Relaxed structures from a DFT study of the aqueous cleavage of the Si-N bond of SiF3-NHSiH3 (a cluster model of silicon nitride) by HF2⁻ with NH4⁺; 3 further explicit waters, its parts already together

They can include metastable forms and fragments. Learned potentials proposed many of the starting structures.

The reactants' complex (5 F, 15 H, 2 N, 3 O and 2 Si atoms, singlet), relaxed in B3LYP-D4 in a continuum of water:
27
pbc="F F F"
F 0.292 -0.839 -3.693
Si 0.81 -0.352 -2.268
F 1.247 -1.682 -1.5
F 2.188 0.407 -2.527
N -0.341 0.566 -1.502
Si -2.005 0.908 -1.908
F 0.248 1.811 0.958
F 0.155 4.143 0.62
N 1.441 -2.214 1.417
O -1.309 -2.069 0.904
O 2.437 0.343 0.878
O -1.761 0.404 1.951
H 1.578 -2.478 2.398
H -2.174 0.758 -3.371
H -2.942 -0.013 -1.219
H -2.304 2.296 -1.486
H 0.195 3.147 0.764
H 1.852 -1.263 1.245
H 0.413 -2.197 1.198
H -0.054 0.99 -0.6
H 1.909 -2.904 0.821
H -1.533 -1.16 1.233
H -1.501 -2.048 -0.046
H 1.667 0.958 0.972
H 3.11 0.676 1.49
H -1.036 0.982 1.605
H -2.583 0.831 1.667

The products' complex (5 F, 15 H, 2 N, 3 O and 2 Si atoms, singlet), relaxed in B3LYP-D4 in a continuum of water:
27
pbc="F F F"
F -1.218 -0.618 -0.285
Si -0.255 -2.051 -0.434
F 0.072 -1.638 -2.087
F 0.739 -3.422 -0.585
N 1.088 1.454 -0.894
Si -0.347 2.441 -0.362
F -1.616 -2.92 -0.966
F -0.64 -2.458 1.179
N -1.805 -0.13 2.387
O 0.629 0.558 -3.524
O 1.124 -1.067 0.107
O 0.978 -0.144 2.642
H 1.985 1.903 -0.67
H -0.551 2.172 1.071
H 0.033 3.849 -0.596
H -1.484 2.038 -1.203
H 1.07 1.287 -1.929
H 1.972 -1.506 -0.048
H -2.255 -0.889 2.907
H -1.833 -0.338 1.371
H -2.283 0.754 2.588
H 1.385 0.377 -4.102
H 0.42 -0.303 -3.095
H 1.112 0.476 -0.465
H 1.084 -0.492 1.715
H 1.387 0.735 2.63
H -0.79 -0.068 2.647

An intermediate (5 F, 15 H, 2 N, 3 O and 2 Si atoms, singlet), relaxed in B3LYP-D4 in a continuum of water:
27
pbc="F F F"
F -2.459 0.694 -2.234
Si -2.037 0.55 -0.606
F -0.651 1.387 -0.888
F -3.306 1.489 -0.175
N -2.091 -1.176 -0.659
Si -2.134 -2.252 0.714
F 3.359 1.159 -1.157
F -1.591 0.47 1.068
N 1.598 2.781 0.294
O 2.379 -0.716 -0.076
O 0.593 -1.807 -1.756
O 0.97 0.53 1.896
H 1.413 2.099 1.06
H -0.83 -2.287 1.418
H -2.417 -3.607 0.177
H -3.192 -1.909 1.696
H 0.009 0.452 1.708
H -2.502 -1.558 -1.512
H 1.926 3.676 0.671
H 0.642 -2.775 -1.805
H 2.316 2.367 -0.334
H 1.713 -1.147 -0.681
H 2.929 0.301 -0.693
H -0.309 -1.616 -1.413
H 0.728 2.917 -0.233
H 1.084 0.323 2.836
H 1.861 -0.347 0.685

An intermediate (5 F, 15 H, 2 N, 3 O and 2 Si atoms, singlet), relaxed in B3LYP-D4 in a continuum of water:
27
pbc="F F F"
F 1.745 -2.132 1.618
Si 0.921 -0.652 1.538
F 1.459 -0.203 3.064
F 0.058 0.79 1.349
N 0.293 -1.18 -0.246
Si 1.205 -2.451 -1.134
F 2.283 0.06 0.781
F -0.479 -1.401 2.19
N -2.188 1.768 -0.099
O -2.912 -0.614 1.24
O -0.038 1.254 -1.855
O 2.195 2.313 -0.728
H -2.471 0.883 0.385
H 0.918 -3.759 -0.518
H 0.698 -2.437 -2.528
H 2.64 -2.119 -1.127
H 2.997 2.348 -1.271
H 0.225 -0.33 -0.838
H -1.828 2.424 0.601
H 0.79 1.722 -1.579
H -1.433 1.578 -0.797
H -2.089 -0.907 1.687
H 2.312 1.528 -0.149
H -0.064 1.288 -2.823
H -2.999 2.187 -0.566
H -0.682 -1.486 -0.146
H -3.554 -0.474 1.953

An intermediate (5 F, 15 H, 2 N, 3 O and 2 Si atoms, singlet), relaxed in B3LYP-D4 in a continuum of water:
27
pbc="F F F"
F 3.21 0.323 2.053
Si 1.731 -0.242 1.687
F 1.329 -1.771 2.067
F 1.144 0.295 3.17
N 0.517 0.841 0.875
Si 0.258 2.516 1.529
F -1.807 -0.239 0.978
F 2.286 -0.752 0.184
N 0.598 -1.839 -1.87
O -1.443 -2.572 -0.108
O 0.12 0.928 -2.02
O -2.465 1.053 -1.205
H 0.666 0.89 -0.151
H -0.708 2.431 2.637
H 1.564 3.048 1.963
H -0.286 3.297 0.4
H 0.425 -0.831 -2.086
H -0.161 -2.185 -1.229
H 0.621 -2.394 -2.731
H -0.458 0.349 0.952
H 1.499 -1.906 -1.382
H -1.154 -3.189 0.581
H -1.605 -1.707 0.362
H 0.355 1.56 -2.715
H -0.85 1.046 -1.846
H -3.079 0.516 -1.728
H -2.308 0.536 -0.369
